Relaxed surfaces of Zr2Co2Ga3Al7 (Pmm2)

Miller indices refer to the conventional cell with roughly a = 4.1 Å, b = 4.1 Å, c = 13.3 Å. A slab's termination, or an adsorbate's site, needn't be the most stable one. Unless it was free, the lattice is the bulk crystal's, which may come from another functional.

A (001) slab (7 Al, 2 Co, 3 Ga and 2 Zr atoms), relaxed in r2SCAN with the first 5 atoms held:
14
Lattice="4.0764 0 0 0 4.0819 0 0 0 26.3188" pbc="T T F"
Zr 0 0 12.13
Ga 2.038 2.041 12.122
Al 2.038 0 14.174
Al 0 2.041 14.177
Co 0 0 15.461
Ga 2.038 0 7.444
Al 0 2.041 7.463
Co 0 0 8.774
Al 2.038 0 10.035
Al 0 2.041 10.051
Al 2.038 0 16.755
Al 0 2.041 16.757
Zr 0 0 18.686
Ga 2.038 2.041 18.806

A (001) slab (7 Al, 2 Co, 3 Ga and 2 Zr atoms), relaxed in r2SCAN with the first 5 atoms held:
14
Lattice="4.0764 0 0 0 4.0819 0 0 0 26.2969" pbc="T T F"
Co 0 0 10.839
Al 2.038 0 12.121
Al 0 2.041 12.124
Ga 2.038 2.041 14.115
Zr 0 0 14.197
Ga 2.038 2.041 7.492
Zr 0 0 7.615
Al 2.038 0 9.544
Al 0 2.041 9.544
Ga 2.038 0 16.243
Al 0 2.041 16.261
Co 0 0 17.536
Al 2.038 0 18.816
Al 0 2.041 18.847

A (114) slab (35 Al, 10 Co, 15 Ga and 10 Zr atoms), relaxed in r2SCAN with the first 14 atoms held:
70
Lattice="5.7688 0 0 0.0155 17.6251 0 0 0 24.2391" pbc="T T F"
Al 1.44 7.581 11.87
Al 4.325 7.583 11.872
Al 1.448 16.383 11.861
Al 4.332 16.404 11.879
Ga 2.877 1.255 12.116
Zr 5.761 1.261 12.121
Co 2.881 5.668 12.121
Ga 2.884 10.032 12.085
Zr 5.769 10.094 12.139
Co 2.888 14.483 12.124
Al 1.436 3.753 12.371
Al 4.321 3.75 12.369
Al 1.444 12.573 12.378
Ga 4.329 12.554 12.361
Al 1.439 2.458 7.398
Al 4.322 2.476 7.405
Al 1.435 11.284 7.407
Al 4.316 11.291 7.409
Ga 2.884 5.057 7.589
Ga 2.874 13.85 7.562
Ga 4.336 16.344 7.719
Al 1.439 7.538 7.78
Al 4.326 7.538 7.778
Al 1.448 16.358 7.782
Co 2.888 0.665 7.869
Zr 5.77 4.989 7.872
Co 2.878 9.489 7.88
Zr 5.765 13.831 7.897
Al 1.424 0.609 9.636
Al 4.346 0.584 9.621
Al 1.42 9.422 9.638
Al 4.34 9.419 9.637
Ga 5.766 3.124 9.932
Ga 5.764 11.904 9.903
Zr 2.882 3.119 9.999
Co 5.766 7.532 9.973
Zr 2.883 11.954 10.022
Co 0.015 16.343 9.987
Al 4.284 5.662 10.149
Ga 1.48 14.448 10.144
Al 1.478 5.66 10.151
Al 4.271 14.497 10.151
Al 1.474 5.677 14.096
Al 4.276 5.674 14.095
Al 1.484 14.497 14.096
Al 4.288 14.47 14.08
Zr 2.877 8.227 14.245
Zr 2.889 17.023 14.24
Co 5.759 3.807 14.272
Ga 5.757 8.181 14.286
Co 5.775 12.627 14.279
Ga 5.773 17.024 14.313
Al 1.414 1.916 14.6
Al 4.333 1.917 14.603
Ga 1.424 10.715 14.589
Al 4.357 10.729 14.607
Co 2.87 1.852 16.359
Zr 5.746 6.364 16.377
Co 2.896 10.651 16.357
Al 1.442 12.594 16.437
Zr 5.767 15.156 16.368
Al 1.421 3.799 16.46
Al 4.313 3.803 16.461
Al 4.318 12.614 16.473
Ga 2.853 6.261 16.645
Ga 2.885 15.088 16.651
Al 1.428 0.06 16.839
Al 4.312 0.059 16.84
Al 1.438 8.871 16.848
Ga 4.342 8.881 16.879

A (100) slab (21 Al, 6 Co, 9 Ga and 6 Zr atoms), relaxed in r2SCAN with the first 14 atoms held:
42
Lattice="4.0764 0 0 0 13.3239 0 0 0 25.2048" pbc="T T F"
Zr 0 0.029 11.582
Ga 2.038 2.034 11.582
Co 0 3.337 11.582
Al 2.038 4.601 11.582
Zr 0 6.663 11.582
Al 2.038 8.708 11.582
Co 0 9.995 11.582
Al 2.038 11.277 11.582
Al 0 2.059 13.623
Al 0 4.629 13.623
Ga 2.038 6.656 13.623
Al 0 8.711 13.623
Al 0 11.28 13.623
Ga 2.038 13.271 13.623
Ga 2.038 2.01 7.327
Al 2.038 4.607 7.377
Al 2.038 8.695 7.366
Al 2.038 11.305 7.368
Zr 0 0.042 7.613
Co 0 3.323 7.573
Zr 0 6.66 7.614
Co 0 10.003 7.569
Al 0 2.068 9.534
Al 0 4.609 9.527
Ga 2.038 6.666 9.527
Al 0 8.726 9.527
Al 0 11.274 9.53
Ga 2.038 13.294 9.526
Zr 0 0.033 15.545
Zr 0 6.658 15.546
Co 0 3.343 15.712
Co 0 9.998 15.72
Ga 2.038 2.012 15.75
Al 2.038 4.626 15.762
Al 2.038 8.684 15.755
Al 2.038 11.31 15.766
Al 0 8.593 17.747
Al 0 11.408 17.744
Al 0 1.954 17.782
Al 0 4.733 17.764
Ga 2.038 6.675 17.808
Ga 2.038 13.311 17.846

A (010) slab (21 Al, 6 Co, 9 Ga and 6 Zr atoms), relaxed in r2SCAN with the first 14 atoms held:
42
Lattice="4.0819 0 0 0 13.3239 0 0 0 25.1911" pbc="T T F"
Ga 2.041 0.053 11.576
Al 0 2.047 11.576
Al 0 4.616 11.576
Ga 2.041 6.668 11.576
Al 0 8.723 11.576
Ga 0 11.29 11.576
Al 2.041 2.044 13.615
Co 0 3.329 13.615
Al 2.041 4.613 13.615
Zr 0 6.661 13.615
Al 2.041 8.695 13.615
Co 0 9.987 13.615
Al 2.041 11.265 13.615
Zr 0 13.295 13.615
Ga 2.041 0.048 7.399
Ga 2.041 6.664 7.39
Al 0 8.634 7.441
Ga 0 11.349 7.393
Al 0 1.936 7.451
Al 0 4.756 7.454
Al 2.041 2.019 9.447
Al 2.041 4.648 9.444
Al 2.041 8.681 9.442
Al 2.041 11.285 9.404
Co 0 3.337 9.475
Co 0 9.976 9.506
Zr 0 6.678 9.66
Zr 0 13.29 9.656
Ga 2.041 0.043 15.661
Al 0 2.058 15.667
Al 0 4.602 15.669
Ga 2.041 6.66 15.666
Al 0 8.738 15.665
Ga 0 11.285 15.663
Co 0 3.329 17.629
Zr 0 6.667 17.577
Co 0 9.984 17.631
Zr 0 13.299 17.56
Al 2.041 2.023 17.825
Al 2.041 4.634 17.827
Al 2.041 8.684 17.845
Al 2.041 11.281 17.859
